Relaxed point defects in TiO2 (Pbca)

Each is one defect in a periodic cell, named by the atoms that it adds and removes. Nearby atoms may have rearranged, and its site needn't be the most stable one. Unless it was free, the lattice is the bulk crystal's, which may come from another functional.

One interstitial Se atom (O64SeTi32, charge +5, atomic moments summing to 0.9 μB), loosely relaxed in r2SCAN:
97
Lattice="0 9.1885 -5.4542 0 -9.1885 -5.4542 -10.2708 0 -5.4542" pbc="T T T"
O -8.699 0.084 -14.451
Ti -8.439 -1.192 -13.164
Ti -9.592 3.408 -13.117
O -10.091 -2.122 -12.989
O -7.943 2.457 -13.011
O -6.828 -0.077 -12.804
O -8.696 -4.683 -11.66
O -9.316 -0.119 -11.693
O -4.27 -0.077 -11.718
O -8.72 4.483 -11.744
Ti -5.44 -3.661 -11.6
O -7.437 -2.296 -11.572
O -5.359 2.475 -11.512
Ti -7.061 3.337 -11.467
Ti -5.92 -0.936 -11.423
Ti -9.678 -8.031 -10.373
Se -8.446 -3.44 -10.369
Ti -9.595 1.148 -10.37
Ti -8.492 5.773 -10.444
O -10.026 -2.513 -10.32
O -4.973 -2.401 -10.253
Ti -4.419 1.247 -10.341
O -7.944 2.128 -10.278
O -2.793 2.165 -10.252
O -10.135 6.726 -10.293
O -7.975 -7.054 -10.231
O -6.664 -4.447 -10.241
Ti -3.093 -3.278 -10.116
O -1.012 0.103 -10.081
O -6.829 4.68 -10.147
O -6.139 0.139 -10.026
O -9.344 -4.501 -9.048
O -8.698 0.104 -8.982
O -3.549 0.135 -8.955
O -9.356 4.699 -8.984
O -4.244 4.694 -9.031
Ti -5.921 5.797 -8.994
O -4.245 -4.419 -8.938
O -7.554 6.745 -8.863
O -5.382 -7.026 -8.797
O -7.571 -2.487 -8.817
O -5.383 2.138 -8.815
O -0.232 2.129 -8.775
Ti -7.039 -7.981 -8.732
Ti -0.629 -3.382 -8.657
O -2.343 -2.402 -8.692
Ti -7.094 1.182 -8.708
Ti -1.877 1.195 -8.7
Ti -5.842 -3.353 -8.542
Ti -4.46 3.344 -7.768
Ti -9.703 3.39 -7.668
Ti -3.284 8.018 -7.652
O -2.797 -6.717 -7.551
Ti -4.453 -5.769 -7.624
O -10.144 -2.12 -7.574
Ti -8.493 -1.195 -7.629
O -4.975 -2.082 -7.508
Ti -3.319 -1.067 -7.53
O -7.995 2.458 -7.542
O -2.792 2.543 -7.521
O -6.204 4.468 -7.466
O -6.149 -4.696 -7.353
O -0.987 -4.683 -7.36
O -0.994 4.508 -7.367
O -5.059 6.912 -7.43
O -6.825 -0.07 -7.349
O -1.639 -0.049 -7.322
O -3.55 -4.671 -6.266
O -9.391 -0.097 -6.264
O -4.253 -0.033 -6.246
O -3.83 4.652 -6.199
O -0.247 -6.721 -6.053
O -7.564 -2.131 -6.106
O -5.41 2.484 -6.098
O -0.254 2.478 -6.055
Ti -1.901 -5.765 -5.982
O -2.401 -2.077 -6.023
Ti -0.726 -1.158 -5.988
Ti -5.937 -1.104 -5.991
Ti -7.158 3.191 -6.017
Ti -1.847 3.382 -5.987
O -2.439 7.083 -6.026
Ti -0.762 7.986 -5.985
Ti -3.276 -3.401 -4.936
Ti -4.48 1.253 -4.882
O -4.977 -2.407 -4.831
O -2.805 2.155 -4.828
O -1.655 -4.463 -4.647
O -6.144 0.131 -4.624
O -0.971 0.082 -4.619
O -1.673 4.72 -4.639
O -3.589 0.1 -3.523
O -2.425 -2.468 -3.309
Ti -1.926 1.195 -3.265
O -0.252 2.133 -3.335
Ti -0.774 -3.411 -3.242
O -1.707 -0.117 -1.913
